Relaxed surfaces of MnAlSi (I4mm)

Miller indices refer to the conventional cell with roughly a = 3.0 Å, c = 8.0 Å. A slab's termination, or an adsorbate's site, needn't be the most stable one. Unless it was free, the lattice is the bulk crystal's, which may come from another functional.

A (110) slab (7 Al, 7 Mn and 7 Si atoms), relaxed in r2SCAN:
21
Lattice="4.2404 0 0 -2.1202 3.9624 0 0 0 27.0013" pbc="T T F"
Si 2.12 1.153 7.125
Al 0 2.573 7.118
Mn 2.12 3.948 7.204
Mn 2.12 0.006 9.268
Si 0 1.119 9.26
Al 2.12 2.592 9.259
Si 2.12 1.124 11.378
Al 0 2.59 11.379
Mn 2.12 3.957 11.384
Si 0 1.123 13.501
Al 2.12 2.588 13.501
Mn 0 3.959 13.501
Si 2.12 1.124 15.623
Al 0 2.59 15.622
Mn 2.12 3.957 15.618
Mn 2.12 0.006 17.734
Si 0 1.119 17.742
Al 2.12 2.592 17.742
Mn 2.12 3.948 19.797
Si 2.12 1.153 19.876
Al 0 2.573 19.883

A (001) slab (4 Al, 4 Mn and 4 Si atoms), relaxed in r2SCAN with the first 4 atoms held:
12
Lattice="2.9984 0 0 0 2.9984 0 0 0 28.6608" pbc="T T F"
Mn 0 0 12.472
Si 1.499 1.499 13.596
Al 0 0 15.065
Mn 1.499 1.499 16.434
Al 0 0 7.137
Mn 1.499 1.499 8.517
Si 0 0 9.639
Al 1.499 1.499 11.105
Si 0 0 17.564
Al 1.499 1.499 19.017
Mn 0 0 20.36
Si 1.499 1.499 21.48

A (103) slab (8 Al, 8 Mn and 8 Si atoms), relaxed in r2SCAN with the first 12 atoms held:
24
Lattice="2.9984 0 0 -1.4992 5.9941 0 0 0 28.3022" pbc="T T F"
Si 1.499 4.856 11.104
Al 1.499 0.957 11.215
Mn 0 2.988 11.252
Si 1.499 2.606 13.086
Mn 0 0.738 13.234
Al 0 4.702 13.197
Si 1.499 0.356 15.068
Al 0 2.452 15.179
Mn 1.499 4.482 15.216
Si 0 4.1 17.051
Al 0 0.202 17.162
Mn 1.499 2.232 17.198
Al 1.499 5.548 7.124
Si 0 3.336 7.219
Mn 1.499 1.568 7.368
Si 0 1.094 9.124
Mn 0 5.228 9.231
Al 1.499 3.195 9.264
Si 0 1.839 19.097
Al 1.499 3.923 19.098
Mn 0 5.957 19.18
Mn 0 3.618 21.011
Si 1.499 5.472 20.996
Al 1.499 1.657 21.247

A (105) slab (10 Al, 10 Mn and 10 Si atoms), relaxed in r2SCAN with the first 12 atoms held:
30
Lattice="2.9984 0 0 -1.4992 8.4789 0 0 0 27.6945" pbc="T T F"
Al 1.499 1.737 11.344
Mn 0 3.703 11.854
Si 1.499 5.553 12.147
Al 0 7.565 12.745
Mn 0 1.052 13.255
Si 1.499 2.903 13.548
Al 0 4.914 14.146
Mn 1.499 6.88 14.656
Si 1.499 0.252 14.95
Al 0 2.263 15.547
Mn 1.499 4.229 16.058
Si 0 6.08 16.351
Al 0 1.213 7.173
Mn 1.499 3.143 7.754
Si 0 4.929 7.916
Al 1.499 7.094 8.423
Mn 1.499 0.56 9.094
Si 0 2.381 9.396
Al 1.499 4.397 9.942
Mn 0 6.361 10.412
Si 1.499 8.193 10.729
Al 1.499 8.095 16.944
Mn 1.499 1.558 17.481
Si 0 3.391 17.811
Al 1.499 5.404 18.27
Mn 0 7.36 18.813
Si 0 0.722 19.183
Al 1.499 2.771 19.877
Mn 0 4.755 20.09
Si 1.499 6.489 20.418
